Relaxed surfaces of LaPd2Ga2 (I4/mmm)

Miller indices refer to the conventional cell with roughly a = 4.3 Å, c = 10.1 Å. A slab's termination, or an adsorbate's site, needn't be the most stable one. Unless it was free, the lattice is the bulk crystal's, which may come from another functional.

A (001) slab (4 Ga, 2 La and 4 Pd atoms), relaxed in r2SCAN with the first 6 atoms held:
10
Lattice="4.433 0 0 0 4.433 0 0 0 24.371" pbc="T T F"
La 0 0 6.914
Ga 2.217 2.217 7.758
Pd 2.217 0 9.077
Pd 0 2.217 9.077
Ga 0 0 10.286
La 2.217 2.217 11.585
Ga 0 0 12.921
Pd 2.217 0 14.11
Pd 0 2.217 14.11
Ga 2.217 2.217 15.22

A (001) slab (4 Ga, 2 La and 4 Pd atoms), relaxed in r2SCAN with the first 6 atoms held:
10
Lattice="4.433 0 0 0 4.433 0 0 0 24.371" pbc="T T F"
Ga 2.217 2.217 6.674
Pd 2.217 0 7.788
Pd 0 2.217 7.788
Ga 0 0 8.988
La 2.217 2.217 10.286
Ga 0 0 11.585
Pd 2.217 0 12.855
Pd 0 2.217 12.855
Ga 2.217 2.217 14.161
La 0 0 14.998

A (001) slab with H added as an adsorbate (8 Ga, 1 H, 4 La and 8 Pd atoms), relaxed in r2SCAN with the first 12 atoms held:
21
Lattice="4.433 4.433 0 -4.433 4.433 0 0 0 24.371" pbc="T T F"
Ga -2.217 2.217 6.674
Ga 2.217 2.217 6.674
Pd 0 2.217 7.788
Pd -2.217 4.433 7.788
Pd 2.217 4.433 7.788
Pd 0 6.65 7.788
Ga 0 0 8.988
Ga 0 4.433 8.988
La -2.217 2.217 10.286
La 2.217 2.217 10.286
Ga 0 0 11.585
Ga 0 4.433 11.585
Pd 0 2.217 12.791
Pd -2.217 4.433 12.872
Pd 2.217 4.433 12.872
Pd 0 6.65 12.854
Ga -2.125 2.217 14.138
Ga 2.125 2.217 14.138
La 0 4.664 15.141
La 0 8.636 15.141
H 0 6.65 16.401

A (001) slab with H added as an adsorbate (8 Ga, 1 H, 4 La and 8 Pd atoms), relaxed in r2SCAN with the first 12 atoms held:
21
Lattice="4.433 4.433 0 -4.433 4.433 0 0 0 24.371" pbc="T T F"
Ga -2.217 2.217 6.674
Ga 2.217 2.217 6.674
Pd 0 2.217 7.788
Pd -2.217 4.433 7.788
Pd 2.217 4.433 7.788
Pd 0 6.65 7.788
Ga 0 0 8.988
Ga 0 4.433 8.988
La -2.217 2.217 10.286
La 2.217 2.217 10.286
Ga 0 0 11.585
Ga 0 4.433 11.585
Pd -0.048 2.218 12.918
Pd -2.216 4.385 12.918
Pd 2.215 4.503 12.874
Pd 0.07 6.648 12.874
Ga 2.217 2.217 14.009
Ga -2.203 2.23 14.301
La 0.026 4.459 15.042
La 4.338 4.338 15.058
H 2.604 2.604 15.751

A (001) slab with H added as an adsorbate (8 Ga, 1 H, 4 La and 8 Pd atoms), relaxed in r2SCAN with the first 12 atoms held:
21
Lattice="4.433 4.433 0 -4.433 4.433 0 0 0 24.371" pbc="T T F"
Ga -2.217 2.217 6.674
Ga 2.217 2.217 6.674
Pd 0 2.217 7.788
Pd -2.217 4.433 7.788
Pd 2.217 4.433 7.788
Pd 0 6.65 7.788
Ga 0 0 8.988
Ga 0 4.433 8.988
La -2.217 2.217 10.286
La 2.217 2.217 10.286
Ga 0 0 11.585
Ga 0 4.433 11.585
Pd -0.074 2.217 12.902
Pd -2.217 4.359 12.902
Pd 2.217 4.507 12.902
Pd 0.074 6.65 12.902
Ga 2.217 2.217 13.97
Ga -2.217 2.217 14.33
La 0 0 15.056
La 0 4.433 15.056
H 2.217 2.217 15.752

A (001) slab with CO added as an adsorbate (1 C, 8 Ga, 4 La, 1 O and 8 Pd atoms), relaxed in r2SCAN with the first 12 atoms held:
22
Lattice="4.433 4.433 0 -4.433 4.433 0 0 0 24.371" pbc="T T F"
Ga -2.217 2.217 6.674
Ga 2.217 2.217 6.674
Pd 0 2.217 7.788
Pd -2.217 4.433 7.788
Pd 2.217 4.433 7.788
Pd 0 6.65 7.788
Ga 0 0 8.988
Ga 0 4.433 8.988
La -2.217 2.217 10.286
La 2.217 2.217 10.286
Ga 0 0 11.585
Ga 0 4.433 11.585
Pd -0.005 2.216 12.83
Pd -2.212 4.288 12.782
Pd 0.2 6.639 12.775
Pd 2.202 4.436 12.873
Ga -2.048 6.589 13.809
Ga 2.259 6.559 14.249
La -4.235 4.545 15.22
La -0.226 4.448 15.311
C -2.118 5.942 15.863
O 1.197 2.089 16.276

A (001) slab with CO added as an adsorbate (1 C, 8 Ga, 4 La, 1 O and 8 Pd atoms), relaxed in r2SCAN with the first 12 atoms held:
22
Lattice="4.433 4.433 0 -4.433 4.433 0 0 0 24.371" pbc="T T F"
Ga -2.217 2.217 6.674
Ga 2.217 2.217 6.674
Pd 0 2.217 7.788
Pd -2.217 4.433 7.788
Pd 2.217 4.433 7.788
Pd 0 6.65 7.788
Ga 0 0 8.988
Ga 0 4.433 8.988
La -2.217 2.217 10.286
La 2.217 2.217 10.286
Ga 0 0 11.585
Ga 0 4.433 11.585
Pd 2.226 4.631 12.796
Pd 0.198 6.659 12.796
Pd -0.033 2.207 12.864
Pd -2.226 4.4 12.864
Ga 2.333 2.333 13.726
Ga -2.158 2.275 14.331
La 0.038 4.471 15.138
La 4.304 4.304 15.331
C 2.521 2.521 15.877
O 1.665 1.665 16.287

A (001) slab (8 Ga, 4 La and 8 Pd atoms), relaxed in r2SCAN with the first 12 atoms held:
20
Lattice="4.433 4.433 0 -4.433 4.433 0 0 0 24.371" pbc="T T F"
Ga -2.217 2.217 6.674
Ga 2.217 2.217 6.674
Pd 0 2.217 7.788
Pd -2.217 4.433 7.788
Pd 2.217 4.433 7.788
Pd 0 6.65 7.788
Ga 0 0 8.988
Ga 0 4.433 8.988
La -2.217 2.217 10.286
La 2.217 2.217 10.286
Ga 0 0 11.585
Ga 0 4.433 11.585
Pd -0.003 2.216 12.875
Pd -2.216 4.431 12.877
Pd 2.217 4.435 12.876
Pd 0.001 6.649 12.876
Ga 2.218 2.218 14.203
Ga 2.215 6.648 14.205
La 0 0 15.036
La -0.001 4.433 15.036
